Relaxed surfaces of Ta2N3 (Pnma)

Miller indices refer to the conventional cell with roughly a = 8.2 Å, b = 3.0 Å, c = 8.1 Å. A slab's termination, or an adsorbate's site, needn't be the most stable one. Unless it was free, the lattice is the bulk crystal's, which may come from another functional.

A (100) slab (24 N and 16 Ta atoms), relaxed in r2SCAN:
40
Lattice="2.9811 0 0 0 8.1478 0 0 0 30.7844" pbc="T T F"
N 0.745 1.037 6.965
Ta 2.236 0.165 7.743
N 0.745 6.684 8.231
N 2.236 3.712 8.32
Ta 2.236 5.537 9.117
Ta 0.745 2.769 9.349
N 2.236 1.064 9.508
N 0.745 4.612 10.32
N 2.236 6.814 10.841
Ta 0.745 0.138 10.928
N 0.745 2.405 11.481
Ta 2.236 3.92 11.763
N 2.236 0.459 12.417
N 0.745 5.128 12.905
Ta 2.236 6.632 13.124
Ta 0.745 1.555 13.569
N 2.236 3.076 13.749
N 0.745 7.782 14.343
Ta 0.745 4.157 14.935
N 2.236 5.725 15.102
N 0.745 1.651 15.682
Ta 2.236 0.083 15.849
N 2.236 3.709 16.441
N 0.745 7.15 17.035
Ta 2.236 5.629 17.215
Ta 0.745 2.559 17.66
N 2.236 1.054 17.88
N 0.745 4.533 18.368
Ta 0.745 7.994 19.021
N 2.236 6.479 19.304
N 0.745 2.74 19.943
Ta 2.236 4.212 19.856
N 2.236 0.538 20.464
N 0.745 5.138 21.276
Ta 2.236 6.843 21.436
Ta 0.745 1.463 21.667
N 0.745 7.786 22.464
N 2.236 2.61 22.553
Ta 0.745 4.239 23.041
N 2.236 5.111 23.819

A (013) slab (72 N and 48 Ta atoms), relaxed in r2SCAN:
120
Lattice="8.1898 0 0 0 12.0982 0 0 0 25.881" pbc="T T F"
N 1.469 0.431 6.835
N 2.626 6.48 6.835
Ta 2.591 1.802 7.601
N 3.765 3.533 7.584
Ta 4.202 5.648 7.618
Ta 1.504 7.851 7.601
N 0.33 9.583 7.584
Ta 8.083 11.698 7.618
N 7.096 1.457 7.78
N 5.188 7.506 7.78
N 6.075 4.71 7.948
N 6.209 10.759 7.948
N 4.335 0.895 8.119
N 1.104 3.312 8.068
N 7.95 6.944 8.119
N 2.991 9.361 8.068
Ta 5.636 2.641 8.426
Ta 8.019 4.892 8.379
Ta 6.649 8.691 8.426
Ta 4.265 10.941 8.379
Ta 0.166 1.906 9.489
N 3.767 5.701 9.546
Ta 3.929 7.955 9.489
N 0.328 11.75 9.546
N 2.274 1.727 9.583
Ta 2.522 3.839 9.585
N 1.821 7.777 9.583
Ta 1.573 9.889 9.585
N 7.197 3.631 9.777
N 5.088 9.681 9.777
N 1.066 5.291 10.065
N 3.029 11.34 10.065
N 6.356 1.128 10.23
N 4.533 3.164 10.203
N 5.929 7.178 10.23
N 7.751 9.213 10.203
Ta 4.246 0.993 10.299
Ta 8.039 7.043 10.299
Ta 5.718 5.01 10.379
Ta 6.567 11.059 10.379
Ta 0.209 3.946 11.54
Ta 2.512 6.028 11.514
Ta 3.886 9.995 11.54
Ta 1.583 12.077 11.514
N 0.372 1.794 11.666
N 2.338 3.864 11.672
N 7.216 5.785 11.721
N 3.723 7.843 11.666
N 1.757 9.913 11.672
N 5.069 11.834 11.721
N 3.114 1.393 12.131
N 4.516 5.372 12.148
N 0.981 7.443 12.131
N 7.768 11.422 12.148
Ta 4.301 3.259 12.35
N 6.436 3.278 12.273
N 5.849 9.327 12.273
Ta 7.984 9.308 12.35
Ta 6.62 1.106 12.435
Ta 5.664 7.155 12.435
Ta 1.569 2.221 13.446
Ta 2.526 8.271 13.446
Ta 3.889 0.069 13.531
Ta 0.206 6.118 13.531
N 1.754 0.049 13.608
N 2.341 6.098 13.608
N 5.076 1.934 13.75
N 0.421 4.004 13.733
N 7.209 7.983 13.75
N 3.674 10.053 13.733
N 7.818 1.533 14.215
N 3.121 3.591 14.16
N 6.433 5.513 14.209
N 4.467 7.582 14.215
N 0.974 9.64 14.16
N 5.852 11.562 14.209
Ta 4.304 5.43 14.341
Ta 7.981 11.479 14.341
Ta 6.607 3.348 14.367
Ta 5.678 9.397 14.367
Ta 1.623 4.366 15.502
Ta 2.472 10.415 15.502
Ta 3.944 2.334 15.582
Ta 0.151 8.383 15.582
N 3.656 0.163 15.678
N 1.834 2.199 15.651
N 0.438 6.213 15.678
N 2.261 8.248 15.651
N 5.161 4.085 15.816
N 7.124 10.134 15.816
N 3.102 5.745 16.104
N 0.993 11.794 16.104
N 5.916 1.6 16.297
N 7.862 3.676 16.335
Ta 6.617 5.537 16.296
N 6.368 7.649 16.297
N 4.423 9.725 16.335
Ta 5.668 11.586 16.296
Ta 8.024 1.422 16.392
Ta 4.261 7.471 16.392
Ta 2.554 0.686 17.455
Ta 3.925 4.484 17.502
Ta 1.541 6.735 17.455
Ta 0.17 10.533 17.502
N 7.086 0.016 17.813
N 3.855 2.433 17.762
N 5.199 6.065 17.813
N 0.24 8.482 17.762
N 1.98 4.666 17.933
N 2.114 10.715 17.933
N 1.094 1.87 18.101
N 3.001 7.92 18.101
Ta 5.599 1.525 18.28
Ta 0.107 3.728 18.263
N 7.86 5.843 18.297
Ta 6.686 7.575 18.28
Ta 3.988 9.777 18.263
N 4.425 11.892 18.297
N 6.721 2.896 19.046
N 5.564 8.946 19.046

A (201) slab (36 N and 24 Ta atoms), relaxed in r2SCAN with the first 24 atoms held:
60
Lattice="2.9811 0 0 0 18.2379 0 0 0 26.8211" pbc="T T F"
Ta 2.236 2.513 11.42
Ta 2.236 17.799 11.521
N 0.745 4.026 11.943
N 0.745 1.023 12.022
Ta 2.236 9.599 11.983
N 2.236 11.681 12.112
N 0.745 16.27 12.053
N 0.745 13.876 12.31
Ta 0.745 6.566 12.428
Ta 2.236 15.198 13.212
N 2.236 7.889 13.33
N 0.745 10.084 13.528
N 2.236 2.505 13.618
N 2.236 5.495 13.587
Ta 0.745 12.166 13.657
N 2.236 17.739 13.697
Ta 0.745 3.966 14.119
Ta 0.745 1.014 14.22
N 2.236 13.44 14.531
N 0.745 15.605 14.768
Ta 2.236 9.794 15.079
Ta 2.236 6.841 15.18
N 0.745 11.307 15.602
Ta 2.236 16.879 15.642
N 0.745 1.272 7.602
Ta 2.236 2.317 8.399
N 2.236 4.399 8.506
N 0.745 7.256 8.645
Ta 0.745 17.776 9.008
Ta 2.236 8.032 9.563
N 2.236 16.369 9.601
N 2.236 0.737 9.78
Ta 0.745 4.896 9.792
N 0.745 2.838 9.911
N 2.236 13.369 9.95
N 2.236 10.339 9.957
Ta 0.745 11.806 10.543
Ta 0.745 14.796 10.492
N 2.236 6.203 10.787
N 0.745 8.34 11.194
N 2.236 0.681 15.795
N 0.745 2.785 15.826
N 0.745 8.342 15.783
N 0.745 5.364 15.933
Ta 0.745 13.871 16.064
Ta 2.236 3.953 16.627
N 2.236 15.142 17.01
N 0.745 17.314 17.114
N 2.236 12.765 17.187
Ta 0.745 1.245 17.489
Ta 0.745 8.313 17.765
Ta 0.745 11.467 17.864
N 2.236 2.469 18.039
N 2.236 7.126 17.988
N 2.236 9.941 17.973
Ta 2.236 16.924 18.673
Ta 2.236 14.049 18.823
N 0.745 0.073 19.179
N 0.745 15.501 19.348
N 0.745 12.652 19.387
